Relaxed structures from a DFT study of these cases:
- interstitial O in Mo3Si (Pm-3n)
- off-center O on Si's site in Mo3Si (Pm-3n)
- off-center O on Mo's site in Mo3Si (Pm-3n)

They can include metastable forms and reference structures, such as a clean host or a free molecule. Learned potentials proposed many of the starting structures, and made any amorphous part.

A periodic cell (Mo161OSi54), relaxed in r2SCAN:
216
Lattice="14.6531 0 0 0 14.6531 0 0 0 14.6531" pbc="T T T"
Si 0.024 0.002 0.011
Si 4.863 0.001 0.013
Mo 1.221 2.436 0.027
Mo 3.669 2.436 0.028
Mo 10.991 2.445 0
Mo 13.432 2.439 0.002
Si 0 4.877 0.003
Si 4.885 4.881 0.001
Si 9.769 4.886 0.001
Mo 6.105 7.327 0
Mo 8.548 7.328 -0.001
Mo 10.991 7.327 -0.001
Mo 13.434 7.324 0.001
Si 9.766 9.769 0
Si 14.65 9.768 0
Mo 1.21 12.212 0.01
Mo 3.662 12.196 0.003
Mo 6.104 12.219 0.009
Mo 7.344 0.007 1.212
Mo 12.187 0.004 1.216
Mo 2.445 4.867 1.226
Mo 7.326 4.887 1.223
Mo 12.211 4.886 1.221
Mo 2.44 9.717 1.203
Mo 7.326 9.769 1.222
Mo 12.208 9.764 1.219
Mo 2.452 0.049 1.386
Si 2.369 12.061 2.347
Mo 9.768 1.226 2.443
Mo 14.63 1.218 2.439
Mo 4.936 1.254 2.439
Si 7.337 2.448 2.444
Si 12.212 2.445 2.444
Mo 0.006 3.666 2.447
Mo 4.889 3.678 2.449
Mo 9.771 3.667 2.442
Mo 4.887 6.112 2.443
Mo 9.77 6.108 2.442
Mo 14.651 6.103 2.442
Si 2.441 7.31 2.446
Si 7.326 7.331 2.443
Si 12.212 7.327 2.443
Mo -0.001 8.546 2.442
Mo 9.767 8.548 2.444
Mo 4.883 8.55 2.439
Mo 4.895 10.99 2.435
Mo 9.764 10.99 2.442
Si 7.334 12.214 2.444
Si 12.194 12.203 2.442
Mo 4.912 13.45 2.441
Mo 9.769 13.436 2.442
Mo 14.556 13.448 2.404
Si 2.447 2.393 2.501
Mo 14.644 10.993 2.454
O 2.885 13.512 3.13
Mo 7.333 0.002 3.657
Mo 12.201 0.005 3.662
Mo 2.445 4.879 3.672
Mo 7.33 4.891 3.664
Mo 12.21 4.886 3.664
Mo 2.436 9.771 3.66
Mo 7.325 9.771 3.667
Mo 12.207 9.766 3.664
Si 0.053 14.646 4.841
Si 4.9 0.043 4.905
Si 9.768 0.003 4.887
Mo 1.226 2.443 4.899
Mo 3.664 2.436 4.896
Mo 8.553 2.449 4.887
Mo 10.995 2.445 4.885
Mo 13.431 2.438 4.883
Mo 6.118 2.456 4.888
Si 0.001 4.88 4.884
Si 4.885 4.884 4.886
Si 9.771 4.887 4.885
Mo 1.222 7.325 4.884
Mo 3.665 7.329 4.883
Mo 6.103 7.332 4.885
Mo 8.547 7.329 4.886
Mo 10.989 7.326 4.887
Mo 13.432 7.325 4.884
Si 4.874 9.783 4.883
Si 9.766 9.771 4.885
Si 14.651 9.759 4.884
Mo 1.184 12.183 4.937
Mo 3.653 12.245 4.899
Mo 6.094 12.216 4.889
Mo 8.539 12.213 4.887
Mo 10.98 12.213 4.884
Mo 13.418 12.211 4.888
Mo 2.448 -0.001 5.953
Mo 7.331 0.005 6.105
Mo 12.219 0 6.1
Mo 2.444 4.889 6.109
Mo 7.329 4.89 6.107
Mo 12.212 4.885 6.107
Mo 2.449 9.773 6.107
Mo 7.324 9.772 6.107
Mo 12.209 9.769 6.105
Mo 4.897 1.23 7.327
Mo 9.773 1.221 7.328
Mo 14.649 1.224 7.31
Si 2.446 2.416 7.318
Si 7.331 2.447 7.33
Si 12.215 2.443 7.327
Mo 0.004 3.663 7.328
Mo 4.883 3.667 7.331
Mo 9.771 3.665 7.326
Mo 0.003 6.104 7.325
Mo 4.884 6.107 7.327
Mo 9.769 6.107 7.328
Si 2.443 7.327 7.328
Si 7.325 7.328 7.328
Si 12.213 7.326 7.327
Mo 0.004 8.547 7.325
Mo 4.883 8.55 7.325
Mo 9.768 8.549 7.327
Mo 0.003 10.99 7.33
Mo 4.881 10.99 7.328
Mo 9.767 10.991 7.327
Si 2.447 12.239 7.315
Si 7.325 12.214 7.328
Si 12.21 12.21 7.328
Mo 4.894 13.432 7.322
Mo 9.77 13.434 7.328
Mo 14.645 13.434 7.316
Mo 2.444 0.001 8.462
Mo 7.326 0.003 8.548
Mo 12.215 0.001 8.544
Mo 7.327 4.886 8.549
Mo 12.213 4.885 8.548
Mo 2.443 9.774 8.543
Mo 7.328 9.769 8.549
Mo 12.21 9.767 8.547
Mo 2.443 4.876 8.551
Si 4.865 0 9.759
Si 9.77 0 9.769
Mo 1.224 2.436 9.766
Mo 3.663 2.437 9.77
Mo 6.105 2.441 9.773
Mo 8.548 2.443 9.769
Mo 10.993 2.442 9.769
Mo 13.436 2.438 9.77
Si 0.001 4.881 9.77
Si 4.884 4.883 9.771
Si 9.77 4.884 9.769
Mo 1.222 7.325 9.768
Mo 3.663 7.325 9.769
Mo 6.105 7.327 9.769
Mo 8.548 7.327 9.771
Mo 10.99 7.326 9.769
Mo 13.433 7.325 9.768
Si 4.885 9.769 9.768
Si 9.769 9.77 9.769
Si 14.651 9.767 9.767
Mo 1.222 12.215 9.764
Mo 3.662 12.216 9.766
Mo 6.104 12.214 9.771
Mo 8.545 12.212 9.769
Mo 10.99 12.211 9.768
Mo 13.432 12.213 9.768
Si 0.02 14.651 9.756
Mo 2.442 -0.001 10.991
Mo 7.32 0 10.99
Mo 12.217 0 10.987
Mo 2.442 4.876 10.992
Mo 7.326 4.885 10.991
Mo 12.213 4.883 10.99
Mo 2.441 9.774 10.983
Mo 7.326 9.769 10.991
Mo 12.21 9.768 10.99
Mo 0.006 1.217 12.216
Mo 4.88 1.218 12.217
Mo 9.77 1.221 12.209
Si 2.443 2.42 12.232
Si 7.327 2.444 12.21
Si 12.214 2.442 12.211
Mo 0.006 3.658 12.213
Mo 4.879 3.66 12.214
Mo 9.77 3.664 12.21
Mo 0.002 6.102 12.212
Mo 4.883 6.103 12.211
Mo 9.769 6.105 12.211
Si 2.442 7.322 12.21
Si 7.325 7.326 12.211
Si 12.212 7.325 12.21
Mo 0 8.547 12.211
Mo 4.883 8.548 12.21
Mo 9.768 8.548 12.21
Mo -0.001 10.988 12.204
Mo 4.883 10.991 12.208
Mo 9.767 10.989 12.211
Si 2.439 12.228 12.216
Si 7.323 12.211 12.212
Si 12.209 12.21 12.207
Mo 0.002 13.429 12.216
Mo 4.88 13.431 12.214
Mo 9.766 13.433 12.209
Mo 7.322 0 13.43
Mo 12.215 0 13.431
Mo 2.443 4.874 13.437
Mo 7.327 4.885 13.433
Mo 12.211 4.884 13.433
Mo 2.44 9.768 13.422
Mo 7.324 9.77 13.434
Mo 12.209 9.766 13.431
Mo 2.44 14.651 13.511
Si 9.768 0.003 14.647
Mo 8.55 2.447 14.65
Mo 1.22 7.314 14.65
Si 4.883 9.767 14.649
Mo 8.546 12.213 14.648
Mo 13.42 12.207 14.644
Mo 6.11 2.445 14.651
Mo 3.664 7.316 14.65
Mo 10.985 12.211 14.652

A periodic cell (Mo161OSi54), relaxed in r2SCAN:
216
Lattice="14.6531 0 0 0 14.6531 0 0 0 14.6531" pbc="T T T"
Si 0.029 0.005 0.01
Si 4.855 0.005 0.01
Mo 6.105 7.331 0.001
Mo 8.547 7.329 -0.001
Mo 10.99 7.329 -0.001
Mo 13.433 7.331 0.001
Si -0.001 9.778 0.005
Si 4.885 9.778 0.005
Si 9.769 9.77 0.001
Mo 1.219 12.215 0.028
Mo 3.666 12.215 0.028
Mo 6.106 12.217 0.003
Mo 8.547 12.212 0.002
Mo 10.991 12.212 0.002
Mo 13.432 12.217 0.003
Mo 7.336 0.001 1.217
Mo 12.202 0.001 1.217
Mo 2.442 4.908 1.209
Mo 7.328 4.888 1.218
Mo 12.209 4.888 1.218
Mo 2.442 9.786 1.228
Mo 7.326 9.77 1.222
Mo 12.212 9.77 1.222
Mo 2.442 0.032 1.42
Si 2.442 2.504 2.33
Mo 4.924 1.23 2.407
Mo 9.769 1.22 2.439
Mo 14.613 1.23 2.407
Si 7.334 2.444 2.44
Si 12.203 2.444 2.44
Mo 0.001 3.67 2.432
Mo 4.883 3.67 2.432
Mo 9.769 3.664 2.44
Mo 0.001 6.109 2.44
Mo 4.883 6.109 2.44
Mo 9.769 6.106 2.441
Si 2.442 7.341 2.439
Si 7.325 7.326 2.442
Si 12.212 7.326 2.442
Mo 9.769 8.546 2.442
Mo -0.001 8.554 2.444
Mo 4.885 8.554 2.444
Mo 0.004 10.996 2.449
Mo 4.881 10.996 2.449
Mo 9.769 10.99 2.441
Si 7.323 12.21 2.446
Si 12.214 12.21 2.446
Mo 9.769 13.429 2.443
Mo 4.898 13.451 2.446
Mo 14.639 13.451 2.446
Si 2.442 12.275 2.49
Mo 2.442 4.89 3.658
Mo 7.326 4.882 3.663
Mo 12.212 4.882 3.663
Mo 2.442 9.772 3.671
Mo 7.328 9.765 3.663
Mo 12.209 9.765 3.663
Mo 7.352 14.649 3.655
Mo 12.186 14.649 3.655
O 2.442 0.963 4.234
Mo 6.112 2.429 4.874
Mo 8.551 2.44 4.884
Mo 10.986 2.44 4.884
Mo 13.425 2.429 4.874
Mo 1.205 2.478 4.901
Mo 3.679 2.478 4.901
Si 4.896 4.884 4.882
Si 9.769 4.881 4.882
Si 14.642 4.884 4.882
Mo 1.221 7.32 4.884
Mo 3.663 7.32 4.884
Mo 6.107 7.327 4.885
Mo 8.548 7.324 4.885
Mo 10.989 7.324 4.885
Mo 13.431 7.327 4.885
Si 0.001 9.766 4.884
Si 4.883 9.766 4.884
Si 9.769 9.764 4.884
Mo 1.223 12.203 4.902
Mo 3.662 12.203 4.902
Mo 6.114 12.194 4.887
Mo 8.55 12.202 4.887
Mo 10.987 12.202 4.887
Mo 13.424 12.194 4.887
Si 4.945 14.6 4.873
Si 9.769 14.649 4.891
Si 14.593 14.6 4.873
Mo 2.442 14.609 5.935
Mo 2.442 4.875 6.101
Mo 7.33 4.881 6.104
Mo 12.207 4.881 6.104
Mo 2.442 9.759 6.111
Mo 7.329 9.762 6.108
Mo 12.208 9.762 6.108
Mo 7.33 14.644 6.108
Mo 12.208 14.644 6.108
Mo 4.889 1.214 7.318
Mo 9.769 1.218 7.33
Mo 14.649 1.214 7.318
Si 2.442 2.393 7.327
Si 7.325 2.437 7.323
Si 12.213 2.437 7.323
Mo 0 3.659 7.321
Mo 4.885 3.659 7.321
Mo 9.769 3.66 7.328
Mo 0 6.102 7.327
Mo 4.884 6.102 7.327
Mo 9.769 6.102 7.327
Si 2.442 7.322 7.328
Si 7.326 7.322 7.328
Si 12.212 7.322 7.328
Mo 0 8.544 7.328
Mo 4.884 8.544 7.328
Mo 9.769 8.545 7.327
Mo 0.001 10.983 7.33
Mo 4.883 10.983 7.33
Mo 9.769 10.986 7.327
Si 2.442 12.225 7.33
Si 7.326 12.205 7.33
Si 12.212 12.205 7.33
Mo 0.009 13.421 7.323
Mo 4.875 13.421 7.323
Mo 9.769 13.429 7.331
Mo 2.442 4.875 8.539
Mo 7.327 4.881 8.546
Mo 12.211 4.881 8.546
Mo 7.326 9.766 8.549
Mo 12.211 9.766 8.549
Mo 2.442 14.633 8.52
Mo 7.321 14.651 8.549
Mo 12.217 14.651 8.549
Mo 2.442 9.772 8.554
Si 0.016 0 9.764
Si 4.868 0 9.764
Mo 1.22 2.443 9.764
Mo 3.664 2.443 9.764
Mo 6.106 2.438 9.766
Mo 8.546 2.44 9.767
Mo 10.991 2.44 9.767
Mo 13.432 2.438 9.766
Si 0 4.884 9.763
Si 4.885 4.884 9.763
Si 9.769 4.882 9.768
Mo 1.222 7.327 9.768
Mo 3.662 7.327 9.768
Mo 6.106 7.327 9.77
Mo 8.548 7.326 9.77
Mo 10.99 7.326 9.77
Mo 13.432 7.327 9.77
Si 0 9.769 9.772
Si 4.884 9.769 9.772
Si 9.769 9.769 9.771
Mo 1.223 12.212 9.777
Mo 3.662 12.212 9.777
Mo 6.102 12.212 9.772
Mo 8.547 12.21 9.771
Mo 10.991 12.21 9.771
Mo 13.435 12.212 9.772
Si 9.769 14.651 9.768
Mo 2.442 0.004 11.002
Mo 7.323 -0.001 10.991
Mo 12.214 -0.001 10.991
Mo 2.442 4.884 10.982
Mo 7.327 4.885 10.988
Mo 12.211 4.885 10.988
Mo 2.442 9.773 10.997
Mo 7.325 9.77 10.991
Mo 12.212 9.77 10.991
Mo 0.003 1.223 12.21
Mo 4.881 1.223 12.21
Mo 9.769 1.221 12.209
Si 2.442 2.427 12.209
Si 7.326 2.444 12.208
Si 12.212 2.444 12.208
Mo 0 3.666 12.203
Mo 4.884 3.666 12.203
Mo 9.769 3.664 12.209
Mo -0.001 6.108 12.207
Mo 4.885 6.108 12.207
Mo 9.769 6.106 12.209
Si 2.442 7.333 12.211
Si 7.326 7.329 12.211
Si 12.212 7.329 12.211
Mo 9.769 8.548 12.211
Mo 0.001 8.552 12.213
Mo 4.883 8.552 12.213
Mo 0.005 10.994 12.217
Mo 4.879 10.994 12.217
Mo 9.769 10.99 12.213
Si 2.442 12.239 12.236
Si 7.324 12.211 12.213
Si 12.214 12.211 12.213
Mo 0.008 13.436 12.22
Mo 4.877 13.436 12.22
Mo 9.769 13.432 12.209
Mo 7.318 0.001 13.431
Mo 12.219 0.001 13.431
Mo 2.442 4.892 13.422
Mo 7.327 4.887 13.43
Mo 12.21 4.887 13.43
Mo 2.442 9.781 13.441
Mo 7.327 9.771 13.433
Mo 12.21 9.771 13.433
Mo 2.442 0.011 13.545
Si 9.769 -0.001 14.649
Mo 6.109 2.446 14.646
Mo 13.428 2.446 14.646
Mo 1.211 2.46 14.631
Mo 3.673 2.46 14.631
Si 4.887 4.892 14.646
Si 14.651 4.892 14.646
Mo 8.548 2.443 14.65
Mo 10.989 2.443 14.65
Si 9.769 4.887 14.651
Mo 1.221 7.338 14.651
Mo 3.664 7.338 14.651
